Relaxed structures: In0.125Ga0.875P/GaAs0.125P0.875 on GaP(001)

Each layer is strained to the substrate's lattice, and an alloy is one quasirandom cell.

A superlattice of the two layers (As4Ga44In4P44), relaxed in r2SCAN:
96
Lattice="7.6863 0 0 0 7.6863 0 0 0 33.091" pbc="T T T"
Ga 0.013 3.873 0.683
Ga 3.834 3.906 0.737
Ga 3.816 7.619 0.72
In 0.026 7.671 0.665
P 5.781 3.949 2.031
P 1.911 3.855 2.108
P 5.683 7.577 2.093
P 1.999 7.681 2.193
Ga 1.94 1.941 3.509
In 5.756 1.935 3.494
Ga 1.925 5.75 3.521
Ga 5.761 5.75 3.519
P 0.092 1.921 4.947
P 0 5.765 4.885
P 3.843 5.751 4.886
P 3.757 1.93 4.965
Ga 0.016 3.856 6.271
Ga 3.829 3.858 6.265
Ga 0.017 7.674 6.274
Ga 3.827 7.668 6.268
P 5.762 0.001 7.623
P 5.75 3.843 7.602
P 1.937 3.856 7.624
P 1.924 7.676 7.645
Ga 1.939 1.936 8.979
Ga 5.745 1.937 8.979
Ga 1.937 5.753 8.976
Ga 5.745 5.751 8.976
P 0.002 2.01 10.297
P 0.011 5.683 10.275
P 3.84 1.918 10.381
P 3.825 5.769 10.358
Ga 0.024 3.862 11.724
Ga 3.822 3.857 11.727
Ga 3.821 7.672 11.746
In 0.019 7.678 11.756
P 5.766 3.932 13.032
P 1.926 3.84 13.141
P 2.019 0.008 13.245
P 5.662 7.595 13.157
In 5.749 1.96 14.548
Ga 1.947 5.743 14.547
Ga 5.739 5.725 14.531
Ga 1.947 1.947 14.57
P 3.85 5.727 15.937
P 7.679 5.749 15.872
P 0.089 1.935 15.992
P 3.761 1.951 16.038
Ga 0.018 3.877 17.309
Ga 3.869 7.661 17.289
Ga 7.664 7.651 17.258
Ga 3.826 3.864 17.373
P 1.902 3.877 18.716
P 5.784 3.856 18.675
As 1.911 7.648 18.697
P 5.779 7.67 18.656
Ga 5.813 1.918 20.004
Ga 1.872 1.958 20.051
Ga 1.915 5.724 20.14
Ga 5.772 5.765 20.056
As 3.854 1.925 21.423
P 7.675 1.924 21.434
P 3.862 5.756 21.447
P 7.668 5.759 21.455
Ga 7.683 0.001 22.797
Ga 7.675 3.839 22.805
Ga 3.854 3.877 22.84
Ga 3.847 7.647 22.829
P 1.913 3.847 24.17
P 5.773 3.846 24.176
P 1.912 7.68 24.165
P 5.774 7.681 24.17
Ga 1.917 1.917 25.523
Ga 5.768 1.923 25.515
Ga 1.911 5.768 25.532
Ga 5.775 5.761 25.524
P 3.851 1.918 26.865
P 7.677 1.926 26.884
P 3.85 5.768 26.871
P 7.679 5.76 26.889
Ga 3.887 0.004 28.226
Ga 3.848 3.839 28.215
Ga 7.642 7.684 28.227
Ga 7.68 3.846 28.253
As 1.92 0.005 29.625
P 1.94 3.842 29.576
P 5.745 3.848 29.594
P 5.766 7.683 29.636
Ga 5.782 1.944 30.966
Ga 1.902 1.99 30.997
Ga 1.942 5.701 30.987
Ga 5.742 5.744 30.99
P 7.679 2.03 32.331
P 0.011 5.666 32.287
As 3.848 1.929 32.433
P 3.826 5.752 32.385
